Relaxed structures: Cmcm YGe(001) on Pnma NiGe(011)

3 cells of YGe(001) on 2 of NiGe(011), with [3-10] along [11-1]; the film is strained by +4.7% and −0.5% in the plane and −1.6% along its normal. The learned potential PET-MAD placed the film on the substrate, for up to three pairs of terminations. DFT then relaxed up to 6 Å on each side of the interface, with the rest of the substrate held and the rest of the film rigid, and the same atoms of each slab alone.

The interface (50 Ge, 32 Ni and 18 Y atoms), relaxed in r2SCAN+rVV10:
100
Lattice="5.3152 6.7163 0 -5.3152 6.7163 0 0 0 35.84" pbc="T T F"
Ge 0.947 3.306 6.891
Ge -3.603 6.663 6.89
Ge 1.712 6.663 6.89
Ge 0.947 10.022 6.891
Ni 0.027 5.309 7.737
Ni -2.683 8.667 7.739
Ni 2.632 8.667 7.739
Ni 0.027 12.026 7.737
Ni 0.077 1.305 7.955
Ni -2.732 4.663 7.954
Ni 2.583 4.663 7.954
Ni 0.077 8.021 7.955
Ge -1.007 3.294 8.662
Ge -1.648 6.652 8.659
Ge 3.667 6.652 8.659
Ge -1.007 10.011 8.662
Ge 1.048 4.875 9.767
Ge -3.706 8.231 9.767
Ge 1.609 8.231 9.767
Ge 1.048 11.591 9.767
Ni -0.058 0.111 10.532
Ni -2.6 3.469 10.531
Ni 2.715 3.469 10.531
Ni -0.058 6.827 10.532
Ni 0.016 2.932 10.859
Ni -2.671 6.29 10.861
Ni 2.644 6.29 10.861
Ni 0.016 9.649 10.859
Ge -1.026 4.886 11.687
Ge -1.631 8.245 11.686
Ge 3.684 8.245 11.686
Ge -1.026 11.602 11.687
Ge 1.63 9.862 12.65
Ge 1.608 3.247 12.653
Ge -4.313 6.538 12.655
Ge 0.969 6.544 12.681
Ni -2.653 5.102 13.451
Ni 2.67 5.185 13.528
Ni -0.062 8.529 13.492
Ni 0.012 1.806 13.578
Ni -2.745 7.999 13.675
Ni 2.616 7.906 13.773
Ni 0.054 11.289 13.801
Ni -0.006 4.624 13.858
Ge -1.654 3.16 14.63
Ge 4.357 6.546 14.574
Ge -1.269 6.575 14.667
Ge -1.659 9.907 14.65
Ge 1.637 4.747 15.642
Ge 0.929 8.22 15.6
Ge -3.521 4.818 15.689
Ge -3.967 8.155 15.714
Ni 2.573 6.772 16.191
Ni 0.007 3.327 16.344
Ni -0.022 10.223 16.367
Ni -0.019 6.155 16.519
Ni 0.253 12.901 16.649
Ni 2.58 9.521 16.816
Ni -2.509 6.72 16.941
Ni -2.568 9.685 16.915
Ge 4.278 8.014 17.137
Ge 3.731 5.137 17.445
Ge -0.793 8.284 17.711
Ge -1.372 4.585 17.754
Y 0.979 10.77 18.937
Y 1.053 1.703 18.973
Y 1.099 6.253 18.97
Ge -2.104 6.37 19.324
Ge 3.214 8.658 19.284
Ge -2.128 10.459 19.316
Ge 1.463 4.033 21.107
Y -1.434 4.075 21.13
Ge -3.872 6.213 21.122
Y 3.857 6.224 21.094
Ge 1.512 8.494 21.141
Y -1.378 8.446 21.18
Ge 3.277 8.489 23.046
Y 0.899 1.776 23.068
Ge -2.052 6.247 23.104
Y 0.904 6.253 23.076
Ge -2.049 10.733 23.062
Y 0.889 10.722 23.083
Y -1.517 4.011 25.015
Ge 1.435 4.011 25.007
Y 3.799 6.25 25.015
Ge -3.88 6.25 25.007
Y -1.517 8.489 25.015
Ge 1.435 8.489 25.007
Y 0.871 1.771 27.008
Y 0.871 6.248 27.008
Ge -2.088 6.254 26.985
Ge 3.227 8.493 26.985
Ge -2.088 10.732 26.985
Y 0.871 10.726 27.008
Y -1.587 4.013 28.905
Y 3.728 6.252 28.905
Y -1.587 8.491 28.905
Ge 1.657 4.012 28.994
Ge -3.658 6.25 28.994
Ge 1.657 8.489 28.994

The strained slab of Cmcm YGe(001) alone (18 Ge and 18 Y atoms), relaxed in r2SCAN+rVV10:
36
Lattice="5.3152 6.7163 0 -5.3152 6.7163 0 0 0 23.04" pbc="T T F"
Ge 3.102 4.012 6.53
Ge -2.213 6.251 6.53
Ge 3.103 8.49 6.53
Y 1.042 1.773 6.667
Y 1.042 6.251 6.667
Y 1.043 10.729 6.667
Y -1.404 4.012 8.565
Ge 1.597 4.012 8.572
Ge -3.718 6.251 8.572
Y 3.911 6.251 8.565
Y -1.404 8.49 8.565
Ge 1.597 8.49 8.572
Y 0.96 1.773 10.524
Ge -1.977 6.251 10.548
Y 0.96 6.251 10.524
Ge 3.339 8.489 10.548
Ge -1.977 10.728 10.548
Y 0.96 10.728 10.524
Y -1.454 4.012 12.482
Ge 1.498 4.012 12.474
Ge -3.817 6.251 12.474
Y 3.862 6.25 12.482
Y -1.454 8.489 12.482
Ge 1.498 8.489 12.474
Y 0.934 1.772 14.475
Y 0.934 6.249 14.475
Ge -2.025 6.255 14.452
Ge 3.29 8.494 14.452
Ge -2.025 10.733 14.452
Y 0.934 10.727 14.475
Y -1.524 4.014 16.372
Y 3.791 6.253 16.372
Y -1.524 8.492 16.372
Ge 1.721 4.012 16.461
Ge -3.595 6.251 16.461
Ge 1.721 8.49 16.461
